Relaxed point defects in Zr5C4N (R-3m)

Each is one defect in a periodic cell, named by the atoms that it adds and removes. Nearby atoms may have rearranged, and its site needn't be the most stable one. Unless it was free, the lattice is the bulk crystal's, which may come from another functional.

One interstitial H atom (C12HN3Zr15), relaxed in r2SCAN with the lattice free:
31
Lattice="-4.9892 -2.8706 0.0065 0 -5.7411 0.013 0 -1.9442 13.5933" pbc="T T T"
Zr -3.359 -5.745 0.047
Zr -4.907 -2.874 0.041
Zr -1.639 -2.89 0.009
C -3.302 -7.663 1.386
C -4.964 -4.792 1.379
C -1.639 -4.796 1.377
Zr -4.971 -6.709 2.731
Zr -1.639 -6.704 2.723
Zr -3.296 -3.838 2.725
C -4.963 -8.619 4.148
C -3.304 -5.749 4.141
C -1.639 -2.878 4.131
Zr -3.301 -7.66 5.416
Zr -4.966 -4.79 5.41
Zr -1.639 -4.793 5.412
N -4.963 -6.703 6.792
N -1.639 -6.702 6.786
N -3.303 -3.832 6.786
Zr -1.639 -2.877 8.149
Zr -4.96 -8.614 8.158
Zr -3.306 -5.744 8.151
C -3.3 -7.658 9.443
C -4.967 -4.787 9.436
C -1.639 -4.788 9.438
Zr -1.639 -6.657 10.797
Zr -4.944 -6.704 10.86
Zr -3.322 -3.834 10.854
C -4.968 -8.63 12.217
C -3.299 -5.76 12.21
C -1.639 -2.939 12.191
H -1.639 -7.606 12.576
